Relaxed structures: Rb4MgP2

In Rb4MgP2, every Mg atom was replaced by Zn, Hg or Pb. Each began in the structure of Rb4MgP2, and the atoms and the lattice relaxed within its symmetry.

Rb4MgP2 (R-3m), relaxed in BEEF-vdW (VASP):
{"group": "R-3m", "cell": {"a": 6.09, "c": 28.078}, "sites": [["Mg", "3a", 0, 0, 0], ["P", "6c", 0, 0, 0.0855], ["Rb", "6c", 0, 0, 0.2084], ["Rb", "6c", 0, 0, 0.393]]}

Rb4MgP2 (R-3m), relaxed in PBEsol+D3 (GPAW):
{"group": "R-3m", "cell": {"a": 5.886, "c": 27.115}, "sites": [["Mg", "3a", 0, 0, 0], ["P", "6c", 0, 0, 0.0877], ["Rb", "6c", 0, 0, 0.2105], ["Rb", "6c", 0, 0, 0.3976]]}

Rb4MgP2 (R-3m), relaxed in HISS (our DFT code):
{"group": "R-3m", "cell": {"a": 5.987, "c": 27.697}, "sites": [["Mg", "3a", 0, 0, 0], ["P", "6c", 0, 0, 0.0856], ["Rb", "6c", 0, 0, 0.2083], ["Rb", "6c", 0, 0, 0.3961]]}

Rb4MgP2 (R-3m), relaxed in LDA (SIESTA):
{"group": "R-3m", "cell": {"a": 5.804, "c": 27.038}, "sites": [["Mg", "3a", 0, 0, 0], ["P", "6c", 0, 0, 0.0881], ["Rb", "6c", 0, 0, 0.2098], ["Rb", "6c", 0, 0, 0.3961]]}

Rb4ZnP2 (R-3m), relaxed in r2SCAN (our DFT code):
{"group": "R-3m", "cell": {"a": 5.895, "c": 26.816}, "sites": [["P", "6c", 0, 0, 0.082], ["Rb", "6c", 0, 0, 0.2085], ["Rb", "6c", 0, 0, 0.3805], ["Zn", "3a", 0, 0, 0]]}

Rb4ZnP2 (R-3m), relaxed in BEEF-vdW (VASP):
{"group": "R-3m", "cell": {"a": 5.993, "c": 27.258}, "sites": [["P", "6c", 0, 0, 0.0823], ["Rb", "6c", 0, 0, 0.2084], ["Rb", "6c", 0, 0, 0.3819], ["Zn", "3a", 0, 0, 0]]}

Rb4ZnP2 (R-3m), relaxed in r2SCAN+SOC (our DFT code):
{"group": "R-3m", "cell": {"a": 5.895, "c": 26.814}, "sites": [["P", "6c", 0, 0, 0.082], ["Rb", "6c", 0, 0, 0.2085], ["Rb", "6c", 0, 0, 0.3805], ["Zn", "3a", 0, 0, 0]]}

Rb4ZnP2 (R-3m), relaxed in HSE06 (our DFT code):
{"group": "R-3m", "cell": {"a": 5.92, "c": 26.918}, "sites": [["P", "6c", 0, 0, 0.0824], ["Rb", "6c", 0, 0, 0.2084], ["Rb", "6c", 0, 0, 0.3832], ["Zn", "3a", 0, 0, 0]]}

Rb4ZnP2 (R-3m), relaxed in HISS (our DFT code):
{"group": "R-3m", "cell": {"a": 5.903, "c": 26.8}, "sites": [["P", "6c", 0, 0, 0.0821], ["Rb", "6c", 0, 0, 0.2082], ["Rb", "6c", 0, 0, 0.3834], ["Zn", "3a", 0, 0, 0]]}

Rb4HgP2 (R-3m), relaxed in BEEF-vdW (VASP):
{"group": "R-3m", "cell": {"a": 6.024, "c": 28.289}, "sites": [["Hg", "3a", 0, 0, 0], ["P", "6c", 0, 0, 0.0866], ["Rb", "6c", 0, 0, 0.2076], ["Rb", "6c", 0, 0, 0.3868]]}

Rb4HgP2 (R-3m), relaxed in r2SCAN+SOC (our DFT code):
{"group": "R-3m", "cell": {"a": 5.921, "c": 27.71}, "sites": [["Hg", "3a", 0, 0, 0], ["P", "6c", 0, 0, 0.086], ["Rb", "6c", 0, 0, 0.2075], ["Rb", "6c", 0, 0, 0.3856]]}

Rb4HgP2 (R-3m), relaxed in HSE06 (our DFT code):
{"group": "R-3m", "cell": {"a": 5.954, "c": 27.781}, "sites": [["Hg", "3a", 0, 0, 0], ["P", "6c", 0, 0, 0.0862], ["Rb", "6c", 0, 0, 0.2074], ["Rb", "6c", 0, 0, 0.3887]]}

Rb4HgP2 (R-3m), relaxed in HISS (our DFT code):
{"group": "R-3m", "cell": {"a": 5.936, "c": 27.661}, "sites": [["Hg", "3a", 0, 0, 0], ["P", "6c", 0, 0, 0.086], ["Rb", "6c", 0, 0, 0.2073], ["Rb", "6c", 0, 0, 0.3887]]}

Rb4PbP2 (R-3m), unstable to distortion according to a learned potential, relaxed in PBEsol (our DFT code):
{"group": "R-3m", "cell": {"a": 5.879, "c": 29.399}, "sites": [["P", "6c", 0, 0, 0.0902], ["Pb", "3a", 0, 0, 0], ["Rb", "6c", 0, 0, 0.2087], ["Rb", "6c", 0, 0, 0.395]]}

Rb4PbP2 (R-3m), unstable to distortion according to a learned potential, relaxed in BEEF-vdW (VASP):
{"group": "R-3m", "cell": {"a": 6.048, "c": 30.661}, "sites": [["P", "6c", 0, 0, 0.0896], ["Pb", "3a", 0, 0, 0], ["Rb", "6c", 0, 0, 0.2073], ["Rb", "6c", 0, 0, 0.3943]]}

Rb4PbP2 (R-3m), unstable to distortion according to a learned potential, relaxed in PBEsol+D3 (GPAW):
{"group": "R-3m", "cell": {"a": 5.839, "c": 28.776}, "sites": [["P", "6c", 0, 0, 0.0913], ["Pb", "3a", 0, 0, 0], ["Rb", "6c", 0, 0, 0.2097], ["Rb", "6c", 0, 0, 0.3958]]}

Rb4PbP2 (R-3m), unstable to distortion according to a learned potential, relaxed in r2SCAN+SOC (our DFT code):
{"group": "R-3m", "cell": {"a": 5.963, "c": 29.108}, "sites": [["P", "6c", 0, 0, 0.0906], ["Pb", "3a", 0, 0, 0], ["Rb", "6c", 0, 0, 0.21], ["Rb", "6c", 0, 0, 0.3936]]}

Rb4PbP2 (R-3m), unstable to distortion according to a learned potential, relaxed in HSE06 (our DFT code):
{"group": "R-3m", "cell": {"a": 5.972, "c": 30.453}, "sites": [["P", "6c", 0, 0, 0.0885], ["Pb", "3a", 0, 0, 0], ["Rb", "6c", 0, 0, 0.207], ["Rb", "6c", 0, 0, 0.3969]]}

Rb4PbP2 (R-3m), unstable to distortion according to a learned potential, relaxed in HISS (our DFT code):
{"group": "R-3m", "cell": {"a": 6.028, "c": 28.004}, "sites": [["P", "6c", 0, 0, 0.0906], ["Pb", "3a", 0, 0, 0], ["Rb", "6c", 0, 0, 0.2136], ["Rb", "6c", 0, 0, 0.398]]}

Rb4PbP2 (R-3m), unstable to distortion according to a learned potential, relaxed in LDA (SIESTA):
{"group": "R-3m", "cell": {"a": 5.773, "c": 28.565}, "sites": [["P", "6c", 0, 0, 0.0932], ["Pb", "3a", 0, 0, 0], ["Rb", "6c", 0, 0, 0.2106], ["Rb", "6c", 0, 0, 0.397]]}
